Relaxed structures: I4/mcm TiSb2(101) on P21/c ZrO2(110)

4 cells of TiSb2(101) on 3 of ZrO2(110), with [10-1] along [1-11]; the film is strained by +1.8% and −3.3% in the plane and +1.3% along its normal. The learned potential PET-MAD placed the film on the substrate, for up to three pairs of terminations. DFT then relaxed up to 6 Å on each side of the interface, with the rest of the substrate held and the rest of the film rigid, and the same atoms of each slab alone.

The interface (120 O, 48 Sb, 24 Ti and 60 Zr atoms), relaxed in r2SCAN+rVV10:
252
Lattice="4.4875 7.2795 0 -11.467 7.2795 0 0 0 44.8" pbc="T T F"
O -2.538 4.173 7.181
O -5.057 4.269 7.236
O 0.261 4.269 7.236
O -8.686 11.453 7.181
O -5.888 11.549 7.236
O -3.368 11.453 7.181
O -7.554 7.166 7.311
O -2.236 7.166 7.311
O 3.083 7.166 7.311
O -10.162 7.774 7.517
O -4.844 7.774 7.517
O 0.474 7.774 7.517
Zr -3.884 2.585 7.554
Zr 1.434 2.585 7.554
Zr -4.715 9.865 7.554
Zr -9.099 5.926 7.681
Zr -3.781 5.926 7.681
Zr 1.537 5.926 7.681
O -0.243 2.266 8.676
O -6.391 9.546 8.676
O -1.073 9.546 8.676
Zr -1.214 4.085 8.808
Zr -7.363 11.365 8.808
Zr -2.045 11.365 8.808
Zr -6.528 7.501 8.962
Zr -1.21 7.501 8.962
Zr 4.108 7.501 8.962
O -2.883 2.708 9.205
O -9.032 9.987 9.205
O -3.714 9.987 9.205
O -5.261 5.817 9.272
O 0.057 5.817 9.272
O -6.092 13.097 9.272
O -7.942 5.721 9.387
O -2.624 5.721 9.387
O 2.694 5.721 9.387
O -7.729 7.93 10.735
O -2.41 7.93 10.735
O 2.908 7.93 10.735
O -10.381 8.019 10.816
O -5.063 8.019 10.816
O 0.255 8.019 10.816
O -1.221 3.644 10.906
O -7.37 10.924 10.906
O -2.052 10.924 10.906
Zr -9.193 6.253 11.046
Zr -3.875 6.253 11.046
Zr 1.443 6.253 11.046
Zr -2.947 2.401 11.25
Zr -9.096 9.68 11.25
Zr -3.778 9.68 11.25
O -3.881 4.216 11.49
O 1.438 4.216 11.49
O -4.711 11.495 11.49
O -5.623 5.966 12.219
O -0.305 5.966 12.219
O -6.454 13.246 12.219
Zr -0.359 0.512 12.527
Zr -6.508 7.791 12.527
Zr -1.19 7.791 12.527
Zr -5.623 3.964 12.72
Zr -0.304 3.964 12.72
Zr -6.453 11.244 12.72
O -8.283 6.591 12.826
O -2.964 6.591 12.826
O 2.354 6.591 12.826
O 0.927 2.185 12.935
O -5.221 9.465 12.935
O 0.097 9.465 12.935
O -1.732 2.24 12.988
O -7.88 9.519 12.988
O -2.562 9.519 12.988
O -6.909 4.419 14.381
O -1.591 4.419 14.381
O -4.25 4.474 14.434
O 1.068 4.474 14.434
O -7.74 11.699 14.381
O -5.081 11.753 14.434
O -6.507 7.347 14.543
O -1.189 7.347 14.543
O 4.129 7.347 14.543
Zr -3.018 2.695 14.649
Zr -9.167 9.974 14.649
Zr -3.849 9.974 14.649
Zr -8.282 6.147 14.842
Zr -2.963 6.147 14.842
Zr 2.355 6.147 14.842
O -9.166 7.972 15.15
O -3.848 7.972 15.15
O 1.47 7.972 15.15
O 0.525 2.43 15.857
O -5.623 9.709 15.857
O -0.305 9.709 15.857
Zr -5.677 4.255 16.166
Zr -0.359 4.255 16.166
Zr -6.508 11.535 16.166
Zr -10.941 7.707 16.358
Zr -5.623 7.707 16.358
Zr -0.304 7.707 16.358
O -2.134 3.055 16.465
O -8.283 10.335 16.465
O -2.964 10.335 16.465
O -4.391 5.928 16.573
O 0.927 5.928 16.573
O -7.05 5.983 16.626
O -1.732 5.983 16.626
O 3.587 5.983 16.626
O -5.221 13.208 16.573
O -0.76 0.883 18.02
O -6.909 8.162 18.02
O -1.591 8.162 18.02
O -9.568 8.217 18.073
O -4.25 8.217 18.073
O 1.068 8.217 18.073
O -5.676 3.811 18.181
O -0.358 3.811 18.181
O -6.507 11.09 18.181
Zr -8.336 6.438 18.287
Zr -3.018 6.438 18.287
Zr 2.3 6.438 18.287
Zr -2.133 2.611 18.48
Zr -8.282 9.89 18.48
Zr -2.964 9.89 18.48
O -3.017 4.436 18.789
O 2.301 4.436 18.789
O -3.848 11.716 18.789
O -4.79 6.174 19.504
O 0.53 6.174 19.478
O -5.627 13.445 19.5
Zr -10.999 8.009 19.772
Zr -5.68 7.995 19.803
Zr -0.358 8.009 19.782
Zr -4.791 4.168 19.999
Zr 0.541 4.162 19.974
Zr -5.599 11.43 19.987
O -7.433 6.764 20.119
O -2.124 6.803 20.109
O 3.174 6.797 20.077
O -3.55 2.412 20.223
O -9.7 9.657 20.222
O -4.367 9.657 20.228
O -0.902 2.456 20.268
O -7.059 9.724 20.265
O -1.729 9.728 20.275
O -0.705 4.642 21.588
O -6.062 4.572 21.701
O -3.443 4.727 21.694
O 1.912 4.651 21.728
O -6.914 11.837 21.693
O -4.215 11.886 21.675
O -11.045 7.541 21.759
O -0.304 7.567 21.772
O -5.687 7.669 21.826
Zr -2.194 2.985 21.961
Zr -8.344 10.141 21.955
Zr -2.963 10.195 22.002
Zr -2.058 6.312 22.135
Zr 3.164 6.363 22.068
Zr -7.429 6.335 22.178
O -8.407 8.136 22.385
O 2.374 8.269 22.425
O -2.936 8.17 22.482
O -4.001 2.643 23.141
O 1.326 2.635 23.207
O -4.679 9.899 23.223
Zr 0.449 4.466 23.444
Zr -5.667 11.669 23.373
Zr -4.828 4.503 23.48
Zr -10.145 7.807 23.527
Zr 0.603 7.908 23.538
Zr -4.674 7.831 23.573
O -8.976 6.072 23.668
O -1.548 3.885 23.754
O -6.034 6.236 23.781
O 1.838 6.17 23.796
O -0.77 6.257 23.798
O -7.332 10.177 23.791
O -7.085 13.409 23.786
O -3.429 6.084 23.925
O -2.175 10.776 23.983
Ti 3.217 6.364 25.342
Ti -1.933 5.452 25.352
Ti -7.352 9.359 25.566
Sb -1.071 1.718 25.651
Ti -2.373 10.628 25.941
Sb -1.069 8.15 25.955
Sb -7.125 6.388 26.237
Sb -6.441 11.783 26.243
Sb -4.136 3.769 26.462
Sb 0.862 5.146 26.504
Sb -9.879 7.697 26.463
Sb -4.695 8.938 26.529
Sb -3.678 6.44 27.742
Sb -9.417 10.209 27.916
Sb 1.364 8.275 28.147
Sb -4.238 11.745 28.168
Ti -0.884 6.593 28.341
Ti -0.351 1.149 28.411
Ti -5.966 4.82 28.452
Ti -6.562 10.228 28.525
Sb -1.278 3.771 28.874
Sb -1.946 9.264 28.886
Sb -7.703 12.951 28.921
Sb -7.019 7.484 28.984
Sb -3.86 3.612 30.189
Sb 1.165 5.426 30.197
Sb -9.635 7.258 30.188
Sb -4.493 9.084 30.264
Ti 0.749 2.638 30.663
Ti -4.976 6.281 30.651
Ti 0.073 8.114 30.685
Ti -5.637 11.757 30.684
Sb -1.548 1.002 31.111
Sb -7.282 4.641 31.111
Sb -2.171 6.461 31.111
Sb -7.905 10.101 31.111
Sb -1.19 4.061 32.408
Sb -6.924 7.701 32.408
Sb -1.814 9.521 32.408
Sb -7.547 13.161 32.408
Ti -3.479 2.413 32.863
Ti 1.631 4.233 32.863
Ti -9.213 6.053 32.863
Ti -4.102 7.873 32.863
Sb -4.572 5.079 33.316
Sb 0.538 6.899 33.316
Sb -10.306 8.719 33.316
Sb -5.195 10.539 33.316
Sb -1.424 1.284 34.598
Sb -7.158 4.924 34.598
Sb -2.047 6.743 34.598
Sb -7.781 10.383 34.598
Ti -2.459 3.949 35.01
Ti 2.651 5.769 35.01
Ti -8.193 7.589 35.01
Ti -3.082 9.409 35.01
Sb 0.409 4.1 35.671
Sb -5.324 7.74 35.671
Sb -0.214 9.56 35.671
Sb -5.948 13.199 35.671
Sb -4.417 5.172 36.966
Sb 0.693 6.992 36.966
Sb -10.151 8.812 36.966
Sb -5.04 10.632 36.966
Ti -1.698 5.5 37.139
Ti 3.413 7.32 37.139
Ti -7.431 9.14 37.139
Ti -2.321 10.96 37.139
Sb -1.865 2.801 37.666
Sb -7.599 6.441 37.666
Sb -2.488 8.261 37.666
Sb -8.222 11.901 37.666

The strained slab of I4/mcm TiSb2(101) alone (48 Sb and 24 Ti atoms), relaxed in r2SCAN+rVV10:
72
Lattice="4.4875 7.2795 0 -11.467 7.2795 0 0 0 25.6" pbc="T T F"
Sb -0.898 2.131 6.776
Sb -1.4 7.581 6.922
Sb -7.123 11.314 6.895
Sb -6.909 5.793 7.07
Sb -9.983 7.722 7.324
Ti -1.609 4.951 7.509
Ti 3.43 6.792 7.495
Ti -7.38 8.702 7.48
Ti -2.247 10.348 7.54
Sb -4.025 3.472 7.742
Sb -4.659 8.87 7.66
Sb 1.091 5.273 7.769
Sb -3.694 6.372 8.974
Sb 1.377 8.223 9.019
Sb -4.244 11.698 9.01
Sb -9.408 10.115 9.103
Ti -0.267 1.138 9.612
Ti -0.859 6.543 9.648
Ti -6.582 10.213 9.608
Ti -5.943 4.687 9.673
Sb -7 7.387 10.05
Sb -1.278 3.75 10.072
Sb -1.9 9.175 10.101
Sb -7.611 12.877 10.056
Sb -9.592 7.239 11.333
Sb -3.848 3.589 11.376
Sb 1.262 5.403 11.37
Sb -4.487 9.045 11.377
Ti 0.786 2.612 11.826
Ti -4.947 6.252 11.824
Ti 0.171 8.066 11.827
Ti -5.559 11.726 11.808
Sb -1.493 0.949 12.273
Sb -7.226 4.589 12.273
Sb -2.116 6.409 12.273
Sb -7.849 10.049 12.273
Sb -1.135 4.009 13.571
Sb -6.868 7.649 13.571
Sb -1.758 9.469 13.571
Sb -7.491 13.109 13.571
Ti -3.424 2.361 14.026
Ti 1.687 4.181 14.026
Ti -9.157 6.001 14.026
Ti -4.047 7.82 14.026
Sb -4.517 5.027 14.478
Sb 0.594 6.846 14.478
Sb -10.25 8.666 14.478
Sb -5.14 10.486 14.478
Sb -1.369 1.232 15.761
Sb -7.102 4.871 15.761
Sb -1.992 6.691 15.761
Sb -7.725 10.331 15.761
Ti -2.404 3.897 16.172
Ti 2.707 5.717 16.172
Ti -8.137 7.537 16.172
Ti -3.027 9.357 16.172
Sb 0.465 4.048 16.834
Sb -5.269 7.688 16.834
Sb -0.158 9.507 16.834
Sb -5.892 13.147 16.834
Sb -4.362 5.12 18.129
Sb 0.749 6.94 18.129
Sb -10.095 8.76 18.129
Sb -4.985 10.579 18.129
Ti -1.642 5.448 18.302
Ti 3.468 7.268 18.302
Ti -7.376 9.088 18.302
Ti -2.265 10.908 18.302
Sb -1.809 2.749 18.828
Sb -7.543 6.389 18.828
Sb -2.432 8.209 18.828
Sb -8.166 11.848 18.828
